Relaxed point defects in HgCa2Se3Ba6O18 (Immm)

Each is one defect in a periodic cell, named by the atoms that it adds and removes. Nearby atoms may have rearranged, and its site needn't be the most stable one. Unless it was free, the lattice is the bulk crystal's, which may come from another functional.

Hg in place of one O atom (Ba12Ca4Hg3O35Se6, charge -2), loosely relaxed in r2SCAN:
60
Lattice="5.8145 0 8.2195 -5.8145 0 8.2195 -2.9073 -8.7271 4.1097" pbc="T T T"
O -0.069 -0.07 2.373
O 1.185 -1.429 4.106
Se -0.048 -0.072 4.133
Hg -1.365 -4.255 4.247
O -1.42 -1.267 4.169
O 0.009 -0.032 5.9
Ba -3.044 -5.976 6.215
O -2.971 -2.936 6.34
Ba 2.91 -0.088 6.265
Ba 0.179 -2.724 6.417
O -4.213 -4.259 8.148
O -1.653 -4.316 8.081
Se -2.907 -3.001 8.149
O -4.194 -7.451 8.223
O -1.603 -7.541 8.201
Ca -5.804 -5.894 8.214
Ca -0.032 -5.887 8.203
O -1.612 -1.769 8.192
O -4.125 -1.71 8.215
O 4.447 -1.407 8.231
O 1.606 -4.301 8.31
Se 2.933 -3.112 8.347
O 1.462 -1.409 8.389
O -2.887 -3.061 9.988
Ba -5.751 -2.796 10.063
Ba -2.827 -5.879 10.172
Ba -0.079 -2.897 10.21
Ba -3.007 -0.021 10.238
Ba -5.855 -8.718 10.289
Ba 2.83 -5.932 10.294
O 3.008 -3.116 10.26
O -5.616 -5.871 10.384
O -0.018 -5.65 10.482
O 1.11 -1.144 11.928
O -4.525 -7.461 12.187
Hg -8.687 -8.666 12.292
O -7.337 -7.156 12.345
O 1.185 -7.004 12.275
O -1.33 -6.905 12.291
Se -5.407 -5.98 12.316
Se -0.011 -5.687 12.311
O -4.114 -4.799 12.277
Ca -2.905 -2.898 12.275
O -1.407 -1.233 12.261
Hg -2.864 -8.686 12.432
O 1.313 -4.459 12.361
O -1.204 -4.362 12.36
Ca 2.523 -2.573 12.37
O 0.099 -0.183 14.012
Ba 0.048 -8.712 14.243
O 0.014 -5.766 14.16
O -5.459 -5.999 14.262
Ba -2.792 -5.75 14.429
Ba -0.127 -2.886 14.45
O -2.936 -2.97 14.483
O -3.271 -8.387 14.675
Se -3.038 -8.648 16.394
O -1.694 -7.387 16.435
O -1.564 -4.306 16.472
O -4.284 -7.416 16.744

Hg in place of one O atom (Ba12Ca4Hg3O35Se6, charge +3, atomic moments summing to 0.8 μB), loosely relaxed in r2SCAN:
60
Lattice="5.8145 0 8.2195 -5.8145 0 8.2195 -2.9073 -8.7271 4.1097" pbc="T T T"
O -1.257 -1.29 4.032
O 1.304 -1.267 4.029
O -1.285 -4.62 4.119
O -0.043 -5.851 5.858
Ba -2.703 -0.102 6.023
Ba 0.03 -2.819 6.201
O -2.917 -8.691 6.332
Ba -2.951 -5.727 6.264
O -2.824 -2.903 6.401
Se -2.899 -8.697 8.122
O -1.627 -7.396 8.133
O -4.195 -7.42 8.187
Ca -5.804 -5.766 8.238
Ca 0 -5.787 8.191
O -1.571 -4.163 8.237
O 1.521 -4.123 8.191
Se 2.908 -3.003 8.197
Se -2.841 -2.891 8.231
O -4.13 -1.612 8.215
O -1.525 -1.56 8.211
O 1.898 -1.499 8.205
Hg 4.504 -0.053 8.208
O -4.147 -4.157 8.25
O -2.89 -8.712 9.972
Ba -0.208 -8.687 10.009
O 2.931 -2.947 10.01
O -2.825 -2.877 10.05
Ba -2.849 -5.808 10.23
Ba 2.847 -5.763 10.187
Ba -5.717 -2.815 10.248
Ba 0.036 -2.86 10.255
Ba -2.684 -0.095 10.407
O 0.004 -5.817 10.514
O -5.851 -5.825 10.575
Hg -2.816 -8.687 12.33
Hg -7.481 -7.985 12.341
O -1.063 -7.233 12.345
O -4.709 -7.147 12.317
Se -0.012 -5.714 12.327
Se -5.666 -5.635 12.326
O -1.38 -4.606 12.303
O -4.431 -4.477 12.338
O 1.188 -4.393 12.3
Ca 2.929 -2.938 12.294
O 1.557 -6.778 12.357
Ca -2.824 -2.884 12.356
O -1.246 -1.259 12.412
O 1.314 -1.267 12.405
O 0.004 -5.764 14.136
Ba -2.851 -5.841 14.399
Ba 0.094 -2.849 14.383
Ba -0.199 -8.701 14.644
O -2.891 -2.936 14.615
O -2.881 -8.716 14.682
O -1.742 -4.361 16.407
O -1.323 -2.021 16.428
Se -2.88 -8.69 16.533
O -4.179 -7.409 16.464
O -1.606 -7.399 16.516
O -2.897 -8.677 18.323

Hg in place of one O atom (Ba12Ca4Hg3O35Se6, charge +1, atomic moments summing to 0.9 μB), loosely relaxed in r2SCAN:
60
Lattice="5.8145 0 8.2195 -5.8145 0 8.2195 -2.9073 -8.7271 4.1097" pbc="T T T"
O -1.278 -1.311 4.046
O 1.309 -1.288 4.043
O -1.267 -4.51 4.123
O 0.008 -0.01 5.844
O 0.047 -5.78 5.949
Ba -2.721 -0.109 6.064
Ba -0.001 -2.864 6.181
Ba -2.941 -5.725 6.29
O -2.902 -8.707 6.367
O -2.851 -2.93 6.388
Se -2.913 -8.719 8.129
O -4.213 -7.435 8.186
O -1.627 -7.413 8.161
Ca -5.816 -5.778 8.224
Ca -0.014 -5.803 8.207
O -4.168 -4.196 8.24
O -1.604 -4.209 8.241
O 1.506 -4.123 8.195
Se 2.884 -3.001 8.195
Se -2.872 -2.913 8.233
O 4.457 -2.007 8.215
O -1.545 -1.65 8.217
O -4.111 -1.637 8.227
O 1.842 -1.503 8.212
Hg 4.638 -0.034 8.212
Ba -0.198 -8.7 10.048
O 2.906 -2.944 10.009
O -2.847 -2.92 10.065
Ba 2.858 -5.755 10.166
Ba -2.892 -5.834 10.259
Ba 0.004 -2.873 10.253
Ba -5.72 -2.843 10.256
Ba -2.714 -0.107 10.368
O -5.776 -5.753 10.484
O 0.018 -5.784 10.505
O 0.013 -0.008 10.587
Hg -2.828 -8.698 12.323
Hg -7.438 -7.731 12.339
O -4.453 -7.152 12.309
O -1.025 -7.193 12.348
O 1.57 -6.735 12.349
Se -5.696 -5.66 12.326
Se 0.003 -5.704 12.329
O -1.373 -4.591 12.312
O -4.45 -4.467 12.339
O 1.183 -4.357 12.3
Ca 2.927 -2.932 12.298
Ca -2.848 -2.9 12.35
O -1.27 -1.287 12.394
O 1.313 -1.279 12.39
O 0.023 -5.737 14.15
Ba -2.889 -5.865 14.364
Ba 0.095 -2.844 14.396
Ba -0.187 -8.708 14.61
O -2.918 -2.921 14.615
O -1.762 -4.354 16.391
Se -2.897 -8.709 16.522
O -4.2 -7.422 16.465
O -1.615 -7.407 16.485
O -2.887 -8.691 18.286

Se in place of one O atom (Ba12Ca4Hg2O35Se7, charge +2), loosely relaxed in r2SCAN:
60
Lattice="5.8145 0 8.2195 -5.8145 0 8.2195 -2.9073 -8.7271 4.1097" pbc="T T T"
O -0.029 -0.024 2.319
O -1.604 -5.005 4.111
O -1.278 -1.372 4.129
O 1.307 -1.275 4.12
Se -0.012 -0.03 4.108
O 0.217 -5.706 5.866
O -0.007 -0.006 5.929
Ba -2.886 -0.103 6.084
Ba 2.867 -0.002 6.143
Ba -0.001 -2.834 6.229
Ba -3.138 -5.775 6.389
O -2.936 -2.913 6.402
Ca -0.046 -5.832 8.15
O 1.561 -4.223 8.143
O -1.656 -7.426 8.203
O -1.649 -4.186 8.212
Se 2.865 -2.992 8.205
Se -2.923 -2.902 8.226
O 1.616 -1.666 8.205
O -1.645 -1.597 8.211
O -4.206 -1.537 8.219
Hg 5.555 -0.162 8.183
Hg 0.066 -0.038 8.223
O -4.248 -7.492 8.251
Ca -5.846 -5.829 8.28
O -4.251 -4.137 8.25
O 4.154 -1.73 8.287
O 2.838 -2.999 10.028
O -2.921 -2.887 10.034
Ba 2.677 -5.802 10.053
Ba -2.78 -5.835 10.213
Ba -0.016 -2.883 10.247
Ba -5.81 -2.846 10.229
Ba -2.878 -0.08 10.341
Ba 2.877 -0.027 10.286
O -0.014 -5.796 10.485
O 0.014 0 10.501
O -5.595 -5.706 10.569
O -1.142 -7.19 12.325
Se -7.417 -6.927 12.337
O -4.209 -6.944 12.325
O 1.427 -6.929 12.336
Se -0.011 -5.768 12.326
Se -5.403 -5.723 12.329
O -1.378 -4.603 12.322
O 1.162 -4.425 12.334
O -4.59 -4.255 12.328
Ca 2.858 -2.962 12.307
Ca -2.844 -2.864 12.342
O -1.263 -1.31 12.293
O 1.309 -1.287 12.314
Se 0.003 -0.017 12.316
O -0.021 -0.018 14.106
O -0.017 -5.791 14.169
Ba -2.776 -5.852 14.435
Ba -0.014 -2.893 14.38
O -2.891 -2.929 14.621
O -4.231 -7.47 16.394
O -1.662 -4.258 16.446
O -1.634 -7.433 16.453

Se in place of one O atom (Ba12Ca4Hg2O35Se7, charge +4), loosely relaxed in r2SCAN:
60
Lattice="5.8145 0 8.2195 -5.8145 0 8.2195 -2.9073 -8.7271 4.1097" pbc="T T T"
Se -0.604 -0.384 2.512
O -1.336 -1.485 3.587
O -1.265 -4.53 4.01
O 1.522 -1.33 4.766
O -0.091 -5.819 5.91
Ba -2.91 -5.633 5.997
Ba -0.118 -3.014 6.186
Ba -3.025 -0.057 6.177
O -2.878 -2.913 6.347
O -4.279 -7.668 7.113
O 1.592 -4.301 7.985
O -4.154 -4.322 8.144
O 1.706 -1.697 8.138
Ca 0.035 -5.809 8.226
O -1.614 -4.213 8.216
Se 2.777 -3.121 8.192
Se -2.916 -2.974 8.199
O -4.252 -1.752 8.203
O -1.679 -1.633 8.22
Hg -0.076 -0.038 8.213
Se -2.369 -8.715 8.733
O -1.349 -7.406 8.731
O 4.528 -1 9.219
O 2.792 -3.027 9.93
O -2.957 -2.947 10.041
O -3.257 -8.607 10.152
Ba -5.704 -3.294 10.156
Ba -2.798 -0.022 10.198
Ba 2.912 -5.855 10.263
Ba -0.096 -2.901 10.267
Ba -2.859 -5.716 10.382
Ba 0.29 -8.685 10.536
O -5.741 -5.902 10.464
O 0.075 -5.714 10.498
Hg -8.552 -8.589 12.241
O -1.346 -7.065 12.177
Ca 2.819 -2.92 12.215
O 1.234 -1.262 12.224
O -7.127 -7.082 12.264
Se -5.791 -5.793 12.315
Se -0.012 -5.733 12.293
O -1.309 -4.488 12.259
O -1.314 -1.283 12.335
Se -0.066 -0.004 12.333
O -4.577 -7.099 12.377
O 1.262 -7.002 12.376
O -4.52 -4.515 12.362
O 1.251 -4.453 12.36
Ca -2.834 -2.925 12.381
O -0.147 -5.754 14.094
O 0.035 -0.071 14.135
Ba -0.581 -8.607 14.2
Ba -2.939 -5.861 14.299
Ba 0.077 -2.937 14.341
O -3.125 -8.669 14.576
O -2.606 -2.776 14.755
Ca -0.011 -5.909 16.315
O -1.682 -7.439 16.416
O -4.221 -7.456 16.511
O -1.604 -4.18 16.482

Se in place of one O atom (Ba12Ca4Hg2O35Se7, charge +6), loosely relaxed in r2SCAN:
60
Lattice="5.8145 0 8.2195 -5.8145 0 8.2195 -2.9073 -8.7271 4.1097" pbc="T T T"
O -1.206 -1.223 3.978
O 1.252 -1.127 4.052
O -1.645 -5.778 4.216
Se -2.25 -7.639 4.299
O -2.368 -8.21 5.844
O 0.074 -5.755 5.902
O -0.087 -0.002 6.046
Ba -2.881 -0.112 6.166
Ba 0.02 -2.825 6.331
O -2.823 -2.929 6.379
Ba -3.024 -5.639 6.497
O 1.622 -4.204 8.07
O -4.203 -7.477 8.187
Ca -0.005 -5.798 8.18
O -4.136 -1.602 8.181
O -1.58 -1.59 8.234
O 1.627 -1.636 8.238
O -1.735 -7.373 8.306
Ca -5.853 -5.797 8.322
O -4.201 -4.156 8.296
O -1.605 -4.167 8.296
Se -2.88 -2.865 8.262
Se 2.882 -2.95 8.256
Se -2.94 -8.673 8.445
O 4.129 -1.657 8.702
Ba 2.799 -5.726 10.036
O 2.797 -3.053 10.06
O -2.886 -2.853 10.092
Ba -0.234 -8.576 10.179
Ba -5.672 -2.761 10.199
Ba 0.006 -2.836 10.234
Ba -2.911 -5.679 10.273
Ba -2.702 -0.101 10.352
O 0.01 -5.817 10.528
O 0.023 -0.033 10.502
O -5.822 -5.651 10.636
O -4.704 -7.158 12.312
O 1.979 -7.173 12.267
O -1.095 -7.134 12.287
Se -0.13 -5.653 12.282
O 1.259 -4.57 12.264
O -1.396 -4.504 12.326
Ca 2.895 -2.861 12.277
O 1.352 -1.248 12.334
Hg -2.851 -8.698 12.42
Se -5.604 -5.72 12.376
O -4.632 -4.324 12.396
Ca -2.862 -2.761 12.419
O -1.174 -1.235 12.505
O 0.066 -5.866 14.052
Ba 0.205 -3.225 14.254
Ba -0.017 -8.668 14.388
Ba -2.854 -5.807 14.452
O -2.722 -2.705 14.701
Hg -0.652 -0.835 15.485
O -1.595 -7.387 16.338
Se -2.832 -8.688 16.406
O -4.17 -7.439 16.424
O -1.599 -4.168 16.416
O -2.621 -8.466 18.219

Se in place of one O atom (Ba12Ca4Hg2O35Se7, charge -2), loosely relaxed in r2SCAN:
60
Lattice="5.8145 0 8.2195 -5.8145 0 8.2195 -2.9073 -8.7271 4.1097" pbc="T T T"
O -1.187 -4.283 4.114
O -1.312 -1.287 4.091
O 1.303 -1.302 4.112
O 0.005 -0.014 5.869
O 0.08 -5.578 6.044
Ba -0.038 -2.863 6.181
Ba -2.794 -0.089 6.174
Ba -2.998 -5.802 6.255
O -2.899 -2.996 6.365
O -2.908 -8.702 6.473
Se -2.906 -8.726 8.21
O -4.215 -7.411 8.242
O -1.599 -7.438 8.239
Ca -0.045 -5.81 8.203
O -1.704 -4.312 8.243
O -4.246 -4.23 8.209
O 1.398 -4.012 8.237
Se -2.922 -2.998 8.227
Se 2.85 -3.008 8.209
O 4.375 -2.059 8.212
O -1.591 -1.774 8.228
O -4.124 -1.704 8.21
O 1.885 -1.41 8.231
Hg 5.422 -0.281 8.21
Hg 0.123 -0.118 8.215
O 2.865 -2.947 10.018
O -2.913 -2.986 10.074
Ba -0.043 -8.638 10.213
Ba 2.783 -5.814 10.197
Ba -2.965 -5.878 10.311
Ba -5.729 -2.863 10.283
Ba -0.052 -2.897 10.293
Ba -2.798 -0.072 10.251
O -5.755 -5.556 10.39
O -0.032 -5.726 10.484
O 0.024 -0.022 10.562
Se -7.396 -7.393 12.314
O -4.296 -7.412 12.316
O 1.184 -6.997 12.335
O -1.339 -6.947 12.326
Se -0.031 -5.729 12.329
Se -5.746 -5.528 12.322
O 1.288 -4.466 12.319
O -4.393 -4.416 12.327
O -1.262 -4.41 12.328
Ca 2.9 -2.888 12.296
O -1.3 -1.283 12.326
O 1.297 -1.318 12.33
Se 0.014 -0.002 12.33
Ca -2.865 -2.843 12.361
O -0.034 -5.715 14.17
Ba -2.965 -5.902 14.3
Ba 0.066 -2.909 14.349
Ba -0.024 -8.647 14.446
O -2.982 -2.913 14.631
O -1.585 -7.459 16.425
O -4.202 -7.403 16.401
Ca -0.06 -5.802 16.45
O -1.902 -4.433 16.391
O -2.927 -8.719 18.174

Se in place of one O atom (Ba12Ca4Hg2O35Se7, charge +1, atomic moments summing to 0.8 μB), loosely relaxed in r2SCAN:
60
Lattice="5.8145 0 8.2195 -5.8145 0 8.2195 -2.9073 -8.7271 4.1097" pbc="T T T"
O -1.209 -4.484 4.096
O -1.295 -1.312 4.121
Se -0.01 -0.003 4.112
O 1.295 -1.286 4.156
O 0.063 -5.701 5.894
O -0.027 -0.002 5.948
Ba -2.865 -0.114 6.058
Ba -0.004 -2.836 6.208
Ba -3.036 -5.796 6.282
O -2.889 -2.941 6.386
O -2.903 -8.722 6.466
O 1.571 -4.237 8.073
Hg 5.476 -0.299 8.134
Ca -0.041 -5.831 8.165
O -4.229 -4.183 8.21
O -1.654 -4.236 8.221
Se 2.847 -2.999 8.227
Se -2.903 -2.939 8.22
O -1.578 -1.668 8.225
O 1.618 -1.659 8.226
O -4.132 -1.624 8.208
O -4.218 -7.438 8.252
O -1.631 -7.433 8.26
Ca -5.843 -5.814 8.265
O 4.133 -1.749 8.544
O 2.756 -3.09 10.032
O -2.911 -2.936 10.045
Ba 2.75 -5.817 10.12
Ba -0.015 -2.893 10.241
Ba -0.073 -8.684 10.262
Ba -2.854 -5.823 10.272
Ba -5.764 -2.857 10.288
Ba -2.869 -0.092 10.346
O -0.014 -5.752 10.484
O -5.674 -5.664 10.547
O -1.259 -1.303 12.231
Hg -2.925 -8.711 12.324
Se -7.39 -7.323 12.294
O -1.271 -7.101 12.297
O -4.553 -7.028 12.343
O 1.286 -7.009 12.312
Se -0.007 -5.758 12.324
Se -5.615 -5.577 12.336
O -1.304 -4.519 12.338
Ca 2.905 -2.938 12.291
O 1.311 -1.286 12.262
Se 0.003 -0.008 12.291
O 1.255 -4.478 12.357
O -4.391 -4.394 12.377
Ca -2.832 -2.843 12.361
O -0.035 -0.052 14.048
O -0.026 -5.799 14.165
Ba -0.042 -8.701 14.381
Ba -2.85 -5.841 14.38
Ba 0.034 -2.926 14.351
O -2.877 -8.683 14.577
O -2.803 -2.819 14.658
O -4.222 -7.45 16.385
O -1.629 -7.429 16.442
O -1.671 -4.249 16.433

Se in place of one O atom (Ba12Ca4Hg2O35Se7, charge -1, atomic moments summing to 0.9 μB), loosely relaxed in r2SCAN:
60
Lattice="5.8145 0 8.2195 -5.8145 0 8.2195 -2.9073 -8.7271 4.1097" pbc="T T T"
O -1.138 -4.313 4.116
O -1.306 -1.292 4.108
O 1.294 -1.3 4.138
Se -0.01 -0.002 4.117
O -0.007 -0.007 5.914
O 0.105 -5.65 5.971
Ba -2.85 -0.095 6.133
Ba -0.017 -2.85 6.189
Ba -3.035 -5.797 6.265
O -2.896 -2.976 6.374
O -2.91 -8.716 6.479
Ca -0.042 -5.823 8.185
O -1.671 -4.272 8.224
O -4.237 -4.217 8.227
O 1.442 -4.082 8.212
Se -2.914 -2.976 8.221
Se 2.857 -3.004 8.212
O 4.363 -2.003 8.228
O -4.12 -1.683 8.208
O -1.565 -1.714 8.216
O 1.814 -1.491 8.214
Hg 5.445 -0.261 8.212
Hg 0.005 -0.008 8.215
O -4.214 -7.421 8.251
O -1.612 -7.44 8.252
O 2.864 -2.952 10.023
O -2.893 -2.959 10.059
Ba -0.05 -8.671 10.242
Ba 2.75 -5.814 10.176
Ba -2.913 -5.84 10.285
Ba -5.749 -2.87 10.288
Ba -0.025 -2.888 10.264
Ba -2.851 -0.076 10.284
O -0.043 -5.759 10.484
O -5.701 -5.633 10.468
O 0.021 -0.025 10.516
Se -7.403 -7.321 12.305
O -4.42 -7.121 12.327
O -1.374 -6.984 12.329
O 1.148 -7.046 12.339
Se -0.042 -5.745 12.328
Se -5.666 -5.575 12.331
O 1.29 -4.506 12.319
O -4.36 -4.441 12.338
O -1.264 -4.433 12.321
Ca 2.916 -2.922 12.3
O -1.292 -1.288 12.302
O 1.293 -1.324 12.309
Se 0.006 -0.011 12.312
Ca -2.857 -2.846 12.355
O -0.026 -0.003 14.057
O -0.047 -5.741 14.17
Ba -2.914 -5.862 14.349
Ba -0.041 -8.688 14.416
Ba 0.052 -2.912 14.357
O -2.933 -2.938 14.627
O -1.597 -7.461 16.412
O -4.202 -7.42 16.382
O -1.832 -4.399 16.429
Ca -0.044 -5.813 16.47

Se in place of one Ba atom (Ba11Ca4Hg2O36Se7, charge +2), loosely relaxed in r2SCAN:
60
Lattice="5.8145 0 8.2195 -5.8145 0 8.2195 -2.9073 -8.7271 4.1097" pbc="T T T"
O -1.259 -1.212 3.998
O 1.232 -1.209 3.987
O -1.209 -4.465 4.087
Ca -2.908 -2.959 4.181
Se -2.908 -6.801 5.444
O 0.062 -5.737 5.878
O -0.013 -0.114 6.013
O -2.895 -8.391 6.153
Ba 2.916 -0.011 6.198
Ba -0.055 -2.912 6.259
O -2.926 -2.81 6.454
Ca -5.735 -5.798 8.165
Ca -0.083 -5.831 8.157
O 1.626 -4.283 8.19
Se 2.848 -2.967 8.233
Se -2.862 -2.937 8.249
O 1.513 -1.721 8.224
O -4.181 -7.459 8.321
O -1.641 -7.471 8.34
O -1.627 -4.208 8.262
O -4.25 -4.069 8.29
O -1.512 -1.658 8.255
Se -2.916 -8.689 8.397
O -3.973 -1.477 8.393
O 3.974 -1.543 8.361
O 2.848 -2.979 10.063
O -2.85 -2.919 10.084
Ba -2.917 -5.755 10.213
Ba 2.906 -5.791 10.219
Ba 0.002 -2.852 10.238
Ba -5.826 -8.717 10.313
Ba -5.831 -2.879 10.262
Ba 2.851 -0.031 10.297
O 0.015 -0.05 10.499
O 0.069 -5.881 10.558
O -5.885 -5.828 10.558
O -1.129 -7.155 12.309
O -4.679 -7.098 12.317
Se -0.117 -5.678 12.318
Se -5.705 -5.625 12.339
O -4.436 -4.465 12.27
O -1.388 -4.516 12.278
O 1.205 -4.514 12.305
Ca -2.907 -2.804 12.342
Hg -2.908 -8.673 12.377
O -1.256 -1.251 12.398
O 1.302 -1.252 12.387
O 1.65 -7.172 12.527
O -7.443 -7.128 12.541
O -0.059 -5.783 14.088
Ba 0.058 -3.044 14.314
Ba -5.746 -8.719 14.385
Ba -2.919 -5.814 14.428
O -2.905 -2.904 14.631
Hg -0.004 -0.529 16.129
Se -2.893 -8.683 16.424
O -4.199 -7.413 16.369
O -1.602 -7.393 16.361
O -1.594 -4.157 16.433
O -2.886 -8.485 18.203

Se in place of one Ca atom (Ba12Ca3Hg2O36Se7, charge +4), loosely relaxed in r2SCAN:
60
Lattice="5.8145 0 8.2195 -5.8145 0 8.2195 -2.9073 -8.7271 4.1097" pbc="T T T"
O 0.001 -0.02 2.354
O -1.692 -4.184 4.108
Se -2.755 -2.768 4.108
O -1.551 -1.556 4.102
O 1.27 -1.223 4.12
O 0.008 -5.764 5.868
O -2.936 -2.966 5.857
O -0.029 0 5.861
Ba -2.942 -5.736 6.041
Ba -0.091 -2.886 6.1
Ba -2.933 -0.065 6.102
Se 2.929 -2.957 8.011
O -1.73 -1.602 8.115
Se -2.735 -8.542 8.212
O -4.154 -7.466 8.219
O -1.53 -7.334 8.212
Ca -5.804 -5.825 8.213
Ca 0.002 -5.687 8.222
O -4.155 -4.139 8.182
O -1.667 -4.107 8.194
O -4.205 -1.633 8.153
Hg 0.057 -0.119 8.218
Hg 5.807 -0.004 8.213
O 1.689 -4.174 8.26
O 1.675 -1.692 8.293
O 4.141 -1.7 8.311
Se -2.924 -2.904 8.425
O -2.927 -2.856 10.121
Ba 0.02 -8.676 10.346
Ba -2.865 -5.839 10.31
Ba -5.914 -2.895 10.306
Ba 2.922 -0.032 10.281
Ba 2.892 -5.738 10.396
Ba 0.137 -2.906 10.39
O -0.046 -5.854 10.509
O -5.801 -5.786 10.554
O 2.861 -2.973 10.592
O 0.045 -0.024 10.578
O -4.416 -7.152 12.343
O -1.319 -7.161 12.31
O 1.313 -7.195 12.316
O -7.06 -7.004 12.332
Se -5.639 -5.94 12.32
Se -0.051 -5.823 12.334
O -1.358 -4.573 12.336
O 1.203 -4.607 12.344
O -4.598 -4.512 12.316
Ca -2.901 -2.886 12.334
O 1.646 -1.724 12.337
O -1.251 -1.24 12.315
O 0.032 -0.053 14.07
O -0.049 -5.884 14.156
Ba -5.825 -8.699 14.348
Ba -2.837 -5.852 14.35
Ba 0.116 -2.913 14.298
O -2.9 -2.916 14.534
Se -3.071 -8.554 16.441
O -1.645 -7.49 16.444
O -4.278 -7.349 16.427
O -1.647 -4.195 16.466

Se in place of one Ca atom (Ba12Ca3Hg2O36Se7, charge +2), relaxed in r2SCAN:
60
Lattice="5.8145 0 8.2195 -5.8145 0 8.2195 -2.9073 -8.7271 4.1097" pbc="T T T"
O -0.043 -0.058 2.369
O -1.236 -4.613 4.092
O -1.59 -1.623 4.097
O 1.251 -1.245 4.121
Se -2.906 -2.727 4.233
O -0.058 -0.023 5.849
O 0.033 -5.857 5.932
O -2.903 -2.954 5.944
Ba -2.93 -5.763 6.053
Ba -0.022 -2.893 6.145
Se -2.763 -8.564 8.217
O -4.171 -7.471 8.203
O -1.553 -7.36 8.206
Ca -0.002 -5.712 8.226
O -4.162 -4.18 8.208
O -1.683 -4.165 8.197
O 1.617 -4.17 8.158
Se 2.916 -2.936 8.181
O -4.161 -1.686 8.176
O -1.677 -1.68 8.174
O 1.598 -1.557 8.181
O 4.228 -1.578 8.194
Hg 0.002 -0.031 8.237
Se -2.923 -2.937 8.438
O 2.905 -2.901 9.946
O -2.916 -2.907 10.144
Ba 2.909 -0.013 10.243
Ba -5.823 -8.717 10.299
Ba -5.925 -2.906 10.313
Ba 0.109 -2.89 10.337
Ba 0.003 -8.695 10.381
Ba -2.907 -5.837 10.358
Ba 2.901 -5.715 10.382
O -5.756 -5.876 10.514
O -0.057 -5.796 10.499
O 0.046 -0.029 10.608
Hg 2.898 -8.715 12.33
O -7.095 -7.189 12.336
O -1.322 -7.09 12.325
O 1.261 -7.116 12.312
Se -5.772 -5.813 12.337
Se -0.04 -5.785 12.334
O -4.483 -4.556 12.334
O 1.234 -4.564 12.325
O -1.327 -4.508 12.348
O 1.606 -1.611 12.315
O -1.257 -1.234 12.34
O -4.481 -7.166 12.356
Ca -2.909 -2.879 12.388
O 0.056 -0.043 14.08
O -0.028 -5.829 14.163
Ba -5.819 -8.678 14.331
Ba -2.889 -5.8 14.355
Ba 0.022 -2.905 14.378
O -2.897 -2.869 14.613
Ca -0.003 -5.824 16.436
O -1.611 -4.199 16.394
Se -3.055 -8.556 16.461
O -1.643 -7.465 16.454
O -4.264 -7.352 16.462

Se in place of one Ca atom (Ba12Ca3Hg2O36Se7, charge +5, atomic moments summing to 0.9 μB), loosely relaxed in r2SCAN:
60
Lattice="5.8145 0 8.2195 -5.8145 0 8.2195 -2.9073 -8.7271 4.1097" pbc="T T T"
O 0.001 -0.014 2.357
O -1.753 -4.176 4.099
Se -2.754 -2.744 4.112
O -1.552 -1.561 4.105
O 1.267 -1.225 4.118
O -2.948 -2.981 5.824
O -0.013 -5.743 5.86
O -0.023 -0.002 5.865
Ba -2.969 -5.792 6.059
Ba -0.038 -2.867 6.123
Ba -2.915 -0.01 6.129
Se 2.927 -2.956 8.01
O -4.194 -1.637 8.121
O -1.725 -1.606 8.103
Se -2.723 -8.536 8.217
O -4.149 -7.468 8.224
O -1.521 -7.331 8.215
Ca -5.808 -5.82 8.222
Ca 0.002 -5.685 8.212
O -4.152 -4.136 8.177
O -1.669 -4.103 8.171
Hg 0.068 -0.114 8.224
O 1.69 -4.172 8.269
O 1.678 -1.701 8.337
O 4.141 -1.704 8.322
Se -2.922 -2.903 8.424
O -2.922 -2.85 10.117
Ba 0.024 -8.675 10.348
Ba -2.862 -5.836 10.311
Ba -5.862 -2.878 10.284
Ba 2.862 -5.8 10.374
Ba 0.079 -2.932 10.375
O -0.042 -5.851 10.51
O -5.819 -5.771 10.563
O 2.858 -2.995 10.622
O 0.065 -0.048 10.583
O -4.413 -7.152 12.344
O -1.311 -7.151 12.312
O 1.313 -7.194 12.316
O -7.061 -6.996 12.332
Se -5.631 -5.942 12.324
Se -0.051 -5.817 12.33
O -1.357 -4.571 12.335
O 1.209 -4.604 12.343
O -4.609 -4.503 12.314
Ca -2.901 -2.887 12.333
O 1.65 -1.746 12.327
O -1.246 -1.244 12.316
O 0.055 -0.07 14.062
O -0.045 -5.877 14.153
Ba -5.821 -8.694 14.35
Ba -2.839 -5.853 14.347
Ba 0.065 -2.936 14.314
Ba 0.029 -8.71 14.365
O -2.908 -2.912 14.537
Se -3.071 -8.555 16.437
O -1.642 -7.494 16.441
O -4.276 -7.352 16.424
Hg -0.005 -0.007 16.428
O -1.653 -4.192 16.487
